Relaxed crystal structures

W15NiRu48 (Fmm2), relaxed in r2SCAN:
{"group": "Fmm2", "cell": {"a": 10.93, "b": 17.301, "c": 18.932}, "sites": [["W", "4a", 0, 0, 0], ["W", "8b", 0.25, 0.25, 0.2493], ["W", "8c", 0, 0.1254, 0.8324], ["W", "8c", 0, 0.1257, 0.3315], ["W", "8c", 0, 0.244, 0.999], ["W", "8d", 0.2481, 0, 0.2488], ["W", "16e", 0.2488, 0.1256, 0.0829], ["Ni", "4a", 0, 0, 0.4989], ["Ru", "4a", 0, 0, 0.2493], ["Ru", "4a", 0, 0, 0.7496], ["Ru", "8b", 0.25, 0.25, 0.4984], ["Ru", "8c", 0, 0.1227, 0.5794], ["Ru", "8c", 0, 0.1254, 0.0828], ["Ru", "8c", 0, 0.2489, 0.7494], ["Ru", "8d", 0.123, 0, 0.6232], ["Ru", "8d", 0.1243, 0, 0.8738], ["Ru", "8d", 0.1247, 0, 0.3755], ["Ru", "8d", 0.1257, 0, 0.1239], ["Ru", "8d", 0.2479, 0, 0.4987], ["Ru", "16e", 0.1212, 0.1232, 0.4589], ["Ru", "16e", 0.1241, 0.2475, 0.6238], ["Ru", "16e", 0.1251, 0.124, 0.7075], ["Ru", "16e", 0.1246, 0.1255, 0.2072], ["Ru", "16e", 0.1254, 0.1245, 0.9574], ["Ru", "16e", 0.1253, 0.2484, 0.3746], ["Ru", "16e", 0.2497, 0.1245, 0.8324]]}

W15Ru48Al (Fmm2), relaxed in r2SCAN:
{"group": "Fmm2", "cell": {"a": 10.946, "b": 17.319, "c": 18.956}, "sites": [["W", "4a", 0, 0, 0], ["W", "8b", 0.25, 0.25, 0.2488], ["W", "8c", 0, 0.1259, 0.3311], ["W", "8c", 0, 0.1258, 0.8321], ["W", "8c", 0, 0.2437, 0.9987], ["W", "8d", 0.2477, 0, 0.2484], ["W", "16e", 0.2484, 0.126, 0.083], ["Ru", "4a", 0, 0, 0.2489], ["Ru", "4a", 0, 0, 0.7497], ["Ru", "8b", 0.25, 0.25, 0.4982], ["Ru", "8c", 0, 0.125, 0.0825], ["Ru", "8c", 0, 0.1247, 0.58], ["Ru", "8c", 0, 0.2493, 0.7493], ["Ru", "8d", 0.1238, 0, 0.8733], ["Ru", "8d", 0.1253, 0, 0.1238], ["Ru", "8d", 0.1249, 0, 0.6242], ["Ru", "8d", 0.1257, 0, 0.3737], ["Ru", "8d", 0.2496, 0, 0.9989], ["Ru", "16e", 0.1223, 0.1254, 0.4583], ["Ru", "16e", 0.1241, 0.248, 0.6238], ["Ru", "16e", 0.1251, 0.1241, 0.7076], ["Ru", "16e", 0.125, 0.1243, 0.957], ["Ru", "16e", 0.1248, 0.1254, 0.2072], ["Ru", "16e", 0.1254, 0.2486, 0.3743], ["Ru", "16e", 0.2495, 0.1245, 0.832], ["Al", "4a", 0, 0, 0.4983]]}

YW15Ru48 (Fmm2), relaxed in r2SCAN:
{"group": "Fmm2", "cell": {"a": 10.967, "b": 17.429, "c": 18.994}, "sites": [["Y", "4a", 0, 0, 0], ["W", "4a", 0, 0, 0.4994], ["W", "8b", 0.25, 0.25, 0.2497], ["W", "8c", 0, 0.1228, 0.8342], ["W", "8c", 0, 0.1236, 0.3328], ["W", "8c", 0, 0.2482, 0.9996], ["W", "8d", 0.2493, 0, 0.2499], ["W", "16e", 0.2475, 0.1212, 0.0826], ["Ru", "4a", 0, 0, 0.2501], ["Ru", "4a", 0, 0, 0.749], ["Ru", "8b", 0.25, 0.25, 0.0009], ["Ru", "8c", 0, 0.1249, 0.5829], ["Ru", "8c", 0, 0.1319, 0.0858], ["Ru", "8c", 0, 0.2492, 0.7501], ["Ru", "8d", 0.1244, 0, 0.3744], ["Ru", "8d", 0.1236, 0, 0.6252], ["Ru", "8d", 0.1274, 0, 0.129], ["Ru", "8d", 0.1297, 0, 0.8711], ["Ru", "8d", 0.2425, 0, 0.4989], ["Ru", "16e", 0.1242, 0.1255, 0.4581], ["Ru", "16e", 0.1252, 0.125, 0.7084], ["Ru", "16e", 0.1253, 0.1266, 0.2085], ["Ru", "16e", 0.1249, 0.2491, 0.3739], ["Ru", "16e", 0.1268, 0.2483, 0.6248], ["Ru", "16e", 0.1285, 0.1311, 0.9566], ["Ru", "16e", 0.2498, 0.1258, 0.3325]]}

HfW15Ru48 (Fmm2), relaxed in r2SCAN:
{"group": "Fmm2", "cell": {"a": 10.952, "b": 17.388, "c": 18.973}, "sites": [["Hf", "4a", 0, 0, 0], ["W", "4a", 0, 0, 0.5003], ["W", "8b", 0.25, 0.25, 0.2503], ["W", "8c", 0, 0.124, 0.1663], ["W", "8c", 0, 0.1247, 0.6672], ["W", "8c", 0, 0.2482, 0.0001], ["W", "8d", 0.2496, 0, 0.7503], ["W", "16e", 0.2485, 0.1237, 0.9172], ["Ru", "4a", 0, 0, 0.2507], ["Ru", "4a", 0, 0, 0.75], ["Ru", "8b", 0.25, 0.25, 0.4999], ["Ru", "8c", 0, 0.1247, 0.4171], ["Ru", "8c", 0, 0.1286, 0.9154], ["Ru", "8c", 0, 0.2495, 0.2501], ["Ru", "8d", 0.1242, 0, 0.375], ["Ru", "8d", 0.1245, 0, 0.6254], ["Ru", "8d", 0.1275, 0, 0.1272], ["Ru", "8d", 0.1266, 0, 0.8729], ["Ru", "8d", 0.2458, 0, 0.5006], ["Ru", "16e", 0.1244, 0.1251, 0.5419], ["Ru", "16e", 0.1252, 0.1248, 0.2917], ["Ru", "16e", 0.1251, 0.1258, 0.7916], ["Ru", "16e", 0.125, 0.2494, 0.6256], ["Ru", "16e", 0.1256, 0.2489, 0.3751], ["Ru", "16e", 0.1269, 0.1282, 0.0428], ["Ru", "16e", 0.2498, 0.1253, 0.6672]]}

TiW15Ru48 (Fmm2), relaxed in r2SCAN:
{"group": "Fmm2", "cell": {"a": 10.938, "b": 17.349, "c": 18.951}, "sites": [["Ti", "4a", 0, 0, 0], ["W", "4a", 0, 0, 0.4998], ["W", "8b", 0.25, 0.25, 0.2501], ["W", "8c", 0, 0.1248, 0.1666], ["W", "8c", 0, 0.1256, 0.6669], ["W", "8c", 0, 0.2497, 1], ["W", "8d", 0.2496, 0, 0.2502], ["W", "16e", 0.2495, 0.125, 0.9169], ["Ru", "4a", 0, 0, 0.2503], ["Ru", "4a", 0, 0, 0.7497], ["Ru", "8b", 0.25, 0.25, 0.0002], ["Ru", "8c", 0, 0.1248, 0.4168], ["Ru", "8c", 0, 0.1259, 0.9168], ["Ru", "8c", 0, 0.2499, 0.2501], ["Ru", "8d", 0.1244, 0, 0.6252], ["Ru", "8d", 0.1247, 0, 0.375], ["Ru", "8d", 0.1253, 0, 0.8745], ["Ru", "8d", 0.1258, 0, 0.1254], ["Ru", "8d", 0.2491, 0, 0.5003], ["Ru", "16e", 0.1251, 0.125, 0.2917], ["Ru", "16e", 0.1246, 0.1247, 0.5419], ["Ru", "16e", 0.125, 0.125, 0.7916], ["Ru", "16e", 0.1248, 0.1258, 0.0418], ["Ru", "16e", 0.1251, 0.2499, 0.125], ["Ru", "16e", 0.125, 0.25, 0.375], ["Ru", "16e", 0.2497, 0.1249, 0.6669]]}

W15Ru48Ir (Fmm2), relaxed in r2SCAN:
{"group": "Fmm2", "cell": {"a": 10.934, "b": 17.331, "c": 18.942}, "sites": [["W", "4a", 0, 0, 0], ["W", "8b", 0.25, 0.25, 0.2502], ["W", "8c", 0, 0.1249, 0.167], ["W", "8c", 0, 0.1257, 0.6676], ["W", "8c", 0, 0.2467, 0.0005], ["W", "8d", 0.2493, 0, 0.7504], ["W", "16e", 0.2491, 0.1255, 0.9168], ["Ru", "4a", 0, 0, 0.2503], ["Ru", "4a", 0, 0, 0.7499], ["Ru", "8b", 0.25, 0.25, 0.0007], ["Ru", "8c", 0, 0.1243, 0.4182], ["Ru", "8c", 0, 0.1251, 0.9167], ["Ru", "8c", 0, 0.2494, 0.2502], ["Ru", "8d", 0.1239, 0, 0.3758], ["Ru", "8d", 0.1249, 0, 0.1255], ["Ru", "8d", 0.1249, 0, 0.6246], ["Ru", "8d", 0.1259, 0, 0.8756], ["Ru", "8d", 0.2487, 0, 0.5006], ["Ru", "16e", 0.1234, 0.1246, 0.5414], ["Ru", "16e", 0.1252, 0.1245, 0.2922], ["Ru", "16e", 0.1254, 0.1247, 0.042], ["Ru", "16e", 0.1248, 0.1251, 0.7922], ["Ru", "16e", 0.1247, 0.2487, 0.3754], ["Ru", "16e", 0.1251, 0.2493, 0.6252], ["Ru", "16e", 0.2499, 0.1248, 0.667], ["Ir", "4a", 0, 0, 0.5005]]}

W15CoRu48 (Fmm2), relaxed in r2SCAN:
{"group": "Fmm2", "cell": {"a": 10.928, "b": 17.301, "c": 18.932}, "sites": [["W", "4a", 0, 0, 0], ["W", "8b", 0.25, 0.25, 0.2494], ["W", "8c", 0, 0.1252, 0.8326], ["W", "8c", 0, 0.1258, 0.3318], ["W", "8c", 0, 0.245, 0.9992], ["W", "8d", 0.2484, 0, 0.2491], ["W", "16e", 0.2488, 0.1256, 0.083], ["Co", "4a", 0, 0, 0.4989], ["Ru", "4a", 0, 0, 0.2496], ["Ru", "4a", 0, 0, 0.7496], ["Ru", "8b", 0.25, 0.25, 0.4987], ["Ru", "8c", 0, 0.1226, 0.58], ["Ru", "8c", 0, 0.1254, 0.083], ["Ru", "8c", 0, 0.249, 0.7496], ["Ru", "8d", 0.1232, 0, 0.6231], ["Ru", "8d", 0.124, 0, 0.376], ["Ru", "8d", 0.1245, 0, 0.8741], ["Ru", "8d", 0.1258, 0, 0.1241], ["Ru", "8d", 0.2471, 0, 0.4991], ["Ru", "16e", 0.1215, 0.1232, 0.4589], ["Ru", "16e", 0.1243, 0.2478, 0.6241], ["Ru", "16e", 0.1252, 0.1241, 0.7076], ["Ru", "16e", 0.1247, 0.1254, 0.2073], ["Ru", "16e", 0.1253, 0.1246, 0.9576], ["Ru", "16e", 0.1251, 0.2487, 0.3748], ["Ru", "16e", 0.2498, 0.1245, 0.8326]]}
